Relaxed crystal structures

CdPtO3 (R-3), relaxed in r2SCAN:
{"group": "R-3", "cell": {"a": 5.381, "c": 14.891}, "sites": [["Cd", "6c", 0, 0, 0.3663], ["Pt", "6c", 0, 0, 0.1609], ["O", "18f", 0.3171, 0.0297, 0.2409]]}

PbCdTeO6 (P312), relaxed in r2SCAN:
{"group": "P312", "cell": {"a": 5.416, "c": 4.773}, "sites": [["Cd", "1a", 0, 0, 0], ["Pb", "1d", "1/3", "2/3", 0.5], ["Te", "1f", "2/3", "1/3", 0.5], ["O", "6l", 0.3759, 0.0313, 0.2714]]}

CdTeO4 (Pbcn), relaxed in r2SCAN:
{"group": "Pbcn", "cell": {"a": 5.026, "b": 12.574, "c": 5.01}, "sites": [["Cd", "4c", 0, 0.3293, 0.25], ["Te", "4c", 0, 0.0731, 0.25], ["O", "8d", 0.2106, 0.0441, 0.571], ["O", "8d", 0.2255, 0.1755, 0.1102]]}

CaCdTe2O8 (P2/c), relaxed in r2SCAN:
{"group": "P2/c", "cell": {"a": 5.123, "b": 12.656, "c": 5.003, "beta": 91.06}, "sites": [["Cd", "2e", 0, 0.3298, 0.25], ["Ca", "2f", 0.5, 0.829, 0.25], ["Te", "2e", 0, 0.073, 0.25], ["Te", "2f", 0.5, 0.5718, 0.25], ["O", "4g", 0.2063, 0.0435, 0.5746], ["O", "4g", 0.2931, 0.4553, 0.0685], ["O", "4g", 0.223, 0.1742, 0.1173], ["O", "4g", 0.2777, 0.3264, 0.608]]}

Cd2TeO5 (C2/c), relaxed in r2SCAN:
{"group": "C2/c", "cell": {"a": 11.059, "b": 5.331, "c": 7.459, "beta": 110.53}, "sites": [["Cd", "8f", 0.1629, 0.5246, 0.3173], ["Te", "4a", 0, 0, 0], ["O", "4e", 0, 0.8703, 0.25], ["O", "8f", 0.8863, 0.2693, -0.0135], ["O", "8f", 0.1483, 0.2119, 0.1094]]}

CaCdTeO5 (C2), relaxed in r2SCAN:
{"group": "C2", "cell": {"a": 11.048, "b": 5.378, "c": 7.479, "beta": 110.13}, "sites": [["Cd", "4c", 0.1693, 0.525, 0.0802], ["Ca", "4c", 0.8268, 0.4698, 0.4146], ["Te", "4c", 0.0017, 0.0008, 0.7516], ["O", "2a", 0, 0.877, 0], ["O", "2b", 0, 0.1303, 0.5], ["O", "4c", 0.8732, 0.2441, 0.7263], ["O", "4c", 0.1285, 0.7583, 0.7767], ["O", "4c", 0.1414, 0.2358, 0.8533], ["O", "4c", 0.8652, 0.7676, 0.6451]]}

PbCdTeO6 (P312), relaxed in r2SCANh:
{"group": "P312", "cell": {"a": 5.392, "c": 4.765}, "sites": [["Cd", "1a", 0, 0, 0], ["Pb", "1d", "1/3", "2/3", 0.5], ["Te", "1f", "2/3", "1/3", 0.5], ["O", "6l", 0.3761, 0.0312, 0.2728]]}

PbCdTeO6 (P321), relaxed in r2SCAN:
{"group": "P321", "cell": {"a": 9.086, "c": 4.924}, "sites": [["Pb", "3e", 0.3679, 0, 0], ["Cd", "3f", 0.7122, 0, 0.5], ["Te", "1a", 0, 0, 0], ["Te", "2d", "1/3", "2/3", 0.5085], ["O", "6g", 0.124, 0.9219, 0.7818], ["O", "6g", 0.4553, 0.8675, 0.7366], ["O", "6g", 0.2475, 0.7819, 0.286]]}

PbCdTeO6 (P-31c), relaxed in r2SCAN:
{"group": "P-31c", "cell": {"a": 5.446, "c": 8.96}, "sites": [["Pb", "2b", 0, 0, 0], ["Cd", "2c", "1/3", "2/3", 0.25], ["Te", "2d", "2/3", "1/3", 0.25], ["O", "12i", 0.368, 0.0449, 0.1278]]}

PbCdTeO6 (P-31c), relaxed in r2SCAN:
{"group": "P-31c", "cell": {"a": 5.428, "c": 9.458}, "sites": [["Cd", "2b", 0, 0, 0], ["Pb", "2c", "1/3", "2/3", 0.25], ["Te", "2d", "2/3", "1/3", 0.25], ["O", "12i", 0.3771, 0.0326, 0.1346]]}

PbCdTeO6 (C2), relaxed in r2SCAN:
{"group": "C2", "cell": {"a": 15.754, "b": 9.077, "c": 5.005, "beta": 90.05}, "sites": [["Pb", "2a", 0, 0, 0], ["Pb", "4c", 0.1501, 0.7601, 0.4899], ["Cd", "2b", 0, 0.3461, 0.5], ["Cd", "4c", 0.1846, 0.4265, 0.9909], ["Te", "2a", 0, 0.6223, 0], ["Te", "4c", 0.1643, 0.1196, 0.4941], ["O", "4c", 0.0456, 0.79, 0.2063], ["O", "4c", 0.0628, 0.4922, 0.2114], ["O", "4c", 0.0651, 0.1433, 0.2639], ["O", "4c", 0.0979, 0.6126, 0.7661], ["O", "4c", 0.108, 0.9648, 0.7114], ["O", "4c", 0.1175, 0.2681, 0.7088], ["O", "4c", 0.2007, 0.951, 0.283], ["O", "4c", 0.2309, 0.2497, 0.2736], ["O", "4c", 0.2339, 0.6074, 0.2857]]}
